Relaxed point defects in CaHgCdF6 (P-6)

Each is one defect in a periodic cell, named by the atoms that it adds and removes. Nearby atoms may have rearranged, and its site needn't be the most stable one. Unless it was free, the lattice is the bulk crystal's, which may come from another functional.

One interstitial H atom (Ca9Cd9F54HHg9, charge +1), loosely relaxed in r2SCAN+rVV10:
82
Lattice="0 -10.3909 0 -8.9988 -5.1954 0 0 0 -10.4339" pbc="T T T"
H -4.915 -7.207 -10.425
F -5.345 -6.092 -10.43
F -3.954 -3.974 -8.809
Hg -3.065 -12.156 -8.73
F -6.81 -11.657 -8.706
F -4.448 -10.351 -8.707
F -6.743 -9.002 -8.699
F -0.622 -8.977 -8.719
Cd -2.878 -8.692 -8.656
Hg -0.021 -6.825 -8.678
F -7.403 -5.24 -8.683
F -1.49 -5.091 -8.702
Cd -0.023 -3.39 -8.722
F -0.859 -1.25 -8.693
Cd -6.075 -13.781 -8.62
F -3.705 -6.616 -8.598
Hg -6.013 -6.934 -8.273
F -4.874 -12.512 -7.003
Ca -5.998 -10.378 -6.958
Ca -0.018 -10.357 -6.956
F -8.432 -10.252 -6.963
F -8.009 -7.359 -6.951
Ca -3.002 -5.137 -6.96
F -1.851 -3.059 -7.021
F -7.654 -13.539 -6.923
F -2.398 -10.169 -6.944
F -4.697 -8.367 -6.88
F -1.759 -7.257 -6.937
F -5.405 -5.077 -6.88
Cd -6.036 -13.829 -5.22
Hg -3.02 -12.108 -5.218
F -6.782 -11.681 -5.216
F -4.454 -10.412 -5.219
F -6.762 -9.003 -5.222
F -0.699 -9.005 -5.22
Cd -2.947 -8.648 -5.219
Hg -5.953 -6.915 -5.213
Hg -0.007 -6.849 -5.22
F -3.722 -6.518 -5.22
F -7.46 -5.275 -5.223
F -1.477 -5.081 -5.219
F -3.809 -3.825 -5.216
Cd -0.014 -3.417 -5.22
F -0.828 -1.299 -5.217
F -4.704 -8.358 -3.563
F -5.408 -5.084 -3.558
F -7.651 -13.541 -3.518
Ca -5.996 -10.373 -3.482
Ca -0.016 -10.354 -3.484
F -8.432 -10.24 -3.474
F -2.397 -10.16 -3.494
F -8.001 -7.352 -3.49
F -1.758 -7.255 -3.498
Ca -3.002 -5.14 -3.476
F -4.87 -12.507 -3.431
F -1.844 -3.064 -3.414
Hg -6.016 -6.935 -2.147
Cd -6.073 -13.778 -1.817
Cd -2.875 -8.691 -1.777
Hg -0.022 -6.823 -1.759
F -3.709 -6.618 -1.836
F -7.403 -5.235 -1.754
Hg -3.066 -12.156 -1.711
F -6.812 -11.655 -1.736
F -4.448 -10.343 -1.732
F -6.743 -9.004 -1.739
F -0.619 -8.975 -1.718
F -1.491 -5.094 -1.733
Cd -0.028 -3.389 -1.727
F -0.861 -1.245 -1.748
F -3.955 -3.98 -1.631
F -7.465 -13.651 -0.002
F -4.842 -12.441 -0.008
Ca -6.016 -10.353 -0.001
F -8.442 -10.299 -0.002
F -2.386 -10.144 0
F -4.616 -8.271 0.001
F -8.065 -7.409 -0.01
F -1.81 -7.288 -0.001
Ca -2.981 -5.253 -0.001
Ca -8.95 -5.21 -0.001
F -1.859 -3.09 -0.003

One interstitial H atom (Ca9Cd9F54HHg9, charge -1), loosely relaxed in r2SCAN+rVV10:
82
Lattice="0 -10.3909 0 -8.9988 -5.1954 0 0 0 -10.4339" pbc="T T T"
F -4.841 -12.546 -10.4
Ca -6.003 -10.429 -10.419
F -2.409 -10.349 -10.413
F -4.715 -8.36 -10.385
F -7.873 -7.35 -10.377
F -1.912 -7.388 -10.396
F -5.412 -5.091 -10.403
F -1.679 -3.183 -10.427
F -6.758 -11.751 -8.694
F -4.446 -10.407 -8.706
F -6.77 -9.09 -8.702
F -0.763 -9.074 -8.697
Cd -8.994 -8.683 -8.694
Cd -3.005 -8.652 -8.714
Hg -6.02 -6.937 -8.699
F -3.812 -6.509 -8.702
F -7.469 -5.194 -8.696
F -1.442 -5.233 -8.7
F -3.727 -3.878 -8.7
Cd -5.98 -3.483 -8.691
Hg -2.99 -1.756 -8.688
F -0.776 -1.34 -8.7
Hg -8.986 -12.151 -8.647
F -7.698 -13.53 -6.95
F -4.829 -12.537 -6.997
Ca -5.992 -10.42 -6.978
F -2.414 -10.356 -6.997
Ca -0.012 -10.383 -6.955
F -8.414 -10.338 -6.951
F -4.717 -8.362 -7.024
F -1.928 -7.389 -7.029
F -7.868 -7.348 -7.008
Ca -2.963 -5.22 -6.962
F -5.412 -5.091 -6.986
F -1.679 -3.176 -6.978
Cd -3.018 -8.682 -5.401
F -4.434 -10.37 -5.251
F -6.724 -9.053 -5.294
Cd -8.991 -8.697 -5.269
F -3.795 -6.532 -5.269
F -7.466 -5.238 -5.283
F -3.782 -3.858 -5.268
Cd -5.984 -3.497 -5.271
F -6.618 -11.719 -5.209
F -0.843 -9.14 -5.179
Hg -6.002 -6.937 -5.213
F -1.521 -5.173 -5.166
Hg -2.98 -1.731 -5.19
F -0.739 -1.385 -5.233
Hg -8.834 -12.111 -4.823
F -7.351 -13.806 -3.461
F -4.731 -12.497 -3.48
F -2.429 -10.426 -3.453
Ca -5.943 -10.334 -3.479
F -8.322 -9.901 -3.466
F -4.781 -8.329 -3.471
F -2.331 -7.531 -3.481
H -1.308 -7.365 -3.549
F -7.771 -7.264 -3.481
Ca -8.968 -5.241 -3.479
F -5.38 -5.192 -3.488
Ca -3.072 -5.118 -3.484
F -1.784 -3.099 -3.466
Hg -8.874 -12.11 -1.989
F -6.632 -11.719 -1.771
F -0.818 -9.11 -1.786
F -1.513 -5.195 -1.801
F -4.448 -10.383 -1.7
F -6.729 -9.049 -1.657
Cd -8.994 -8.685 -1.689
Hg -5.995 -6.937 -1.748
F -3.792 -6.531 -1.701
F -7.459 -5.245 -1.669
F -3.78 -3.865 -1.693
Cd -5.981 -3.493 -1.676
Hg -2.98 -1.738 -1.745
F -0.732 -1.372 -1.719
Cd -3.023 -8.696 -1.589
F -7.71 -13.517 -0.011
F -8.424 -10.371 -0.021
Ca -0.007 -10.378 -0.001
Ca -2.965 -5.226 -0.001

One interstitial H atom (Ca9Cd9F54HHg9, charge +1), loosely relaxed in HSE06:
82
Lattice="0 -10.3909 0 -8.9988 -5.1954 0 0 0 -10.4339" pbc="T T T"
H -4.902 -7.211 -10.419
F -3.958 -3.971 -8.809
Hg -3.066 -12.158 -8.728
F -6.814 -11.658 -8.699
F -4.444 -10.355 -8.71
F -6.739 -9.003 -8.703
F -0.621 -8.97 -8.716
Cd -2.873 -8.691 -8.652
Hg -0.022 -6.823 -8.674
F -7.399 -5.234 -8.692
F -1.484 -5.098 -8.7
Cd -0.024 -3.387 -8.721
F -0.865 -1.25 -8.692
Cd -6.075 -13.776 -8.618
F -3.707 -6.621 -8.601
Hg -6.019 -6.935 -8.294
F -4.866 -12.508 -7.007
Ca -5.996 -10.375 -6.956
Ca -0.018 -10.355 -6.955
F -8.429 -10.253 -6.962
F -7.993 -7.349 -6.957
Ca -3.003 -5.144 -6.961
F -1.856 -3.061 -7.019
F -7.649 -13.541 -6.926
F -2.399 -10.167 -6.946
F -4.717 -8.351 -6.887
F -1.753 -7.26 -6.94
F -5.41 -5.104 -6.888
Cd -6.032 -13.838 -5.22
Hg -3.019 -12.108 -5.22
F -6.784 -11.686 -5.217
F -4.451 -10.417 -5.219
F -6.76 -8.997 -5.221
F -0.704 -9.003 -5.219
Cd -2.955 -8.644 -5.22
Hg -5.955 -6.915 -5.214
Hg -0.007 -6.852 -5.22
F -3.729 -6.518 -5.22
F -7.46 -5.275 -5.221
F -1.47 -5.091 -5.22
F -3.805 -3.821 -5.217
Cd -0.009 -3.419 -5.22
F -0.832 -1.304 -5.218
F -4.722 -8.347 -3.554
F -7.647 -13.543 -3.513
Ca -5.996 -10.372 -3.483
Ca -0.017 -10.352 -3.484
F -8.431 -10.244 -3.475
F -2.4 -10.161 -3.493
F -7.989 -7.345 -3.483
F -1.753 -7.259 -3.497
F -5.412 -5.108 -3.55
Ca -3.003 -5.146 -3.477
F -4.862 -12.506 -3.428
F -1.851 -3.064 -3.417
Hg -6.024 -6.934 -2.135
Cd -6.073 -13.775 -1.819
Cd -2.871 -8.692 -1.784
Hg -0.022 -6.822 -1.763
F -3.711 -6.624 -1.834
Hg -3.067 -12.158 -1.71
F -6.816 -11.657 -1.741
F -4.443 -10.351 -1.729
F -6.74 -9.004 -1.734
F -0.619 -8.969 -1.722
F -7.399 -5.23 -1.745
F -1.485 -5.101 -1.737
Cd -0.027 -3.387 -1.723
F -0.868 -1.247 -1.749
F -3.958 -3.975 -1.63
F -7.463 -13.637 -0.001
F -4.834 -12.442 -0.006
Ca -6.021 -10.369 -0.002
F -8.443 -10.311 -0.001
F -2.389 -10.136 -0.001
F -4.63 -8.261 0
F -8.076 -7.409 -0.007
F -1.803 -7.277 -0.002
F -5.336 -6.089 0
Ca -8.957 -5.207 -0.002
Ca -2.969 -5.242 -0.001
F -1.867 -3.078 -0.003

One interstitial H atom (Ca9Cd9F54HHg9, charge -1), loosely relaxed in HSE06:
82
Lattice="0 -10.3909 0 -8.9988 -5.1954 0 0 0 -10.4339" pbc="T T T"
F -4.834 -12.538 -10.401
Ca -6.009 -10.428 -10.419
F -2.41 -10.36 -10.41
F -4.715 -8.358 -10.386
F -7.868 -7.351 -10.381
F -1.917 -7.389 -10.396
F -5.412 -5.095 -10.406
F -1.688 -3.178 -10.426
F -6.766 -11.749 -8.694
F -4.45 -10.408 -8.705
F -6.77 -9.083 -8.704
F -0.758 -9.072 -8.696
Cd -8.995 -8.682 -8.695
Cd -3.003 -8.651 -8.711
Hg -6.02 -6.938 -8.7
F -3.816 -6.51 -8.703
F -7.463 -5.199 -8.699
F -1.441 -5.238 -8.699
F -3.728 -3.873 -8.699
Cd -5.98 -3.482 -8.693
Hg -2.992 -1.754 -8.69
F -0.78 -1.341 -8.7
Hg -8.989 -12.153 -8.648
F -7.7 -13.529 -6.953
F -4.824 -12.53 -6.997
Ca -5.999 -10.417 -6.981
F -2.415 -10.369 -6.997
Ca -0.008 -10.385 -6.956
F -8.417 -10.341 -6.953
F -4.72 -8.358 -7.018
F -1.933 -7.391 -7.026
F -7.86 -7.347 -7.009
Ca -2.964 -5.221 -6.96
F -5.412 -5.098 -6.985
F -1.69 -3.173 -6.98
Cd -3.017 -8.693 -5.416
F -4.433 -10.374 -5.254
F -6.719 -9.045 -5.3
Cd -8.994 -8.696 -5.275
F -3.793 -6.536 -5.267
F -7.462 -5.246 -5.29
F -3.785 -3.853 -5.265
Cd -5.984 -3.498 -5.279
F -6.633 -11.714 -5.208
F -0.837 -9.137 -5.184
Hg -5.996 -6.934 -5.204
F -1.519 -5.174 -5.169
Hg -2.979 -1.731 -5.183
F -0.744 -1.388 -5.234
Hg -8.822 -12.101 -4.787
F -7.319 -13.835 -3.467
F -4.723 -12.492 -3.484
F -2.431 -10.431 -3.463
Ca -5.931 -10.325 -3.479
F -8.307 -9.861 -3.469
F -4.79 -8.331 -3.473
F -2.348 -7.547 -3.476
H -1.34 -7.388 -3.504
F -7.761 -7.249 -3.482
Ca -8.965 -5.249 -3.481
F -5.364 -5.209 -3.487
Ca -3.074 -5.101 -3.484
F -1.792 -3.091 -3.472
Hg -8.867 -12.104 -2.006
F -6.639 -11.715 -1.77
F -0.819 -9.117 -1.783
Hg -5.991 -6.935 -1.757
F -1.514 -5.188 -1.799
Hg -2.979 -1.736 -1.765
F -4.443 -10.387 -1.701
F -6.72 -9.042 -1.653
Cd -8.994 -8.682 -1.684
F -3.792 -6.533 -1.698
F -7.457 -5.253 -1.664
F -3.782 -3.858 -1.699
Cd -5.981 -3.494 -1.671
F -0.74 -1.375 -1.722
Cd -3.026 -8.706 -1.568
F -7.717 -13.513 -0.016
F -8.426 -10.374 -0.025
Ca -0.005 -10.38 -0.002
Ca -2.964 -5.225 -0.002

One interstitial H atom (Ca9Cd9F54HHg9, atomic moments summing to 0.8 μB), loosely relaxed in HSE06:
82
Lattice="0 -10.3909 0 -8.9988 -5.1954 0 0 0 -10.4339" pbc="T T T"
H -4.973 -7.208 -10.409
F -3.922 -3.947 -8.842
F -6.813 -11.649 -8.713
F -4.449 -10.391 -8.744
F -6.717 -8.982 -8.685
F -0.658 -8.993 -8.731
Cd -2.899 -8.695 -8.656
Hg -0.018 -6.846 -8.675
F -7.406 -5.229 -8.683
F -1.48 -5.108 -8.714
Cd -0.018 -3.401 -8.725
Hg -3.056 -1.769 -8.735
F -0.866 -1.252 -8.708
Cd -6.069 -13.764 -8.632
F -3.711 -6.586 -8.603
Hg -5.995 -6.907 -8.161
F -7.711 -13.491 -6.965
F -4.855 -12.492 -7.016
Ca -5.988 -10.39 -6.963
F -8.427 -10.286 -6.984
Ca -0.034 -10.347 -6.959
F -2.397 -10.223 -6.952
F -4.571 -8.449 -6.957
F -8.075 -7.374 -6.981
F -1.737 -7.249 -6.965
Ca -2.984 -5.126 -6.964
F -1.85 -3.067 -7.027
F -5.392 -4.922 -6.947
Cd -6.024 -13.836 -5.219
Hg -3.002 -12.1 -5.22
F -6.771 -11.723 -5.22
F -4.459 -10.432 -5.217
F -6.779 -9.099 -5.219
F -0.758 -8.995 -5.219
Cd -8.982 -8.608 -5.22
Cd -2.979 -8.649 -5.219
Hg -5.963 -6.902 -5.226
Hg -0.007 -6.859 -5.221
F -3.646 -6.497 -5.22
F -7.517 -5.148 -5.218
F -1.44 -5.074 -5.22
F -3.774 -3.807 -5.217
F -0.82 -1.297 -5.217
F -7.709 -13.492 -3.473
Ca -5.989 -10.39 -3.478
F -8.427 -10.283 -3.454
Ca -0.034 -10.345 -3.481
F -2.399 -10.216 -3.485
F -4.584 -8.438 -3.483
F -8.063 -7.37 -3.459
F -1.739 -7.251 -3.472
Ca -2.983 -5.127 -3.477
F -5.394 -4.94 -3.493
F -4.858 -12.497 -3.422
F -1.846 -3.068 -3.411
Hg -5.999 -6.91 -2.27
Cd -6.067 -13.763 -1.806
F -6.719 -8.983 -1.754
Cd -2.898 -8.696 -1.783
Hg -0.019 -6.847 -1.761
F -3.714 -6.587 -1.834
F -7.404 -5.228 -1.755
F -6.814 -11.648 -1.726
F -4.45 -10.389 -1.699
F -0.656 -8.993 -1.708
F -1.481 -5.111 -1.725
Cd -0.02 -3.401 -1.716
Hg -3.055 -1.769 -1.705
F -0.864 -1.251 -1.734
F -3.923 -3.951 -1.601
F -7.508 -13.63 -0.003
F -4.896 -12.479 -0.005
F -8.433 -10.298 -0.003
Ca -6.029 -10.342 -0.001
F -2.4 -10.158 -0.004
F -4.633 -8.273 -0.004
F -8.084 -7.425 -0.005
F -1.811 -7.288 -0.003
F -5.404 -6.141 -0.002
Ca -2.977 -5.263 -0.001
Ca -8.946 -5.224 -0.001
F -1.846 -3.09 -0.004
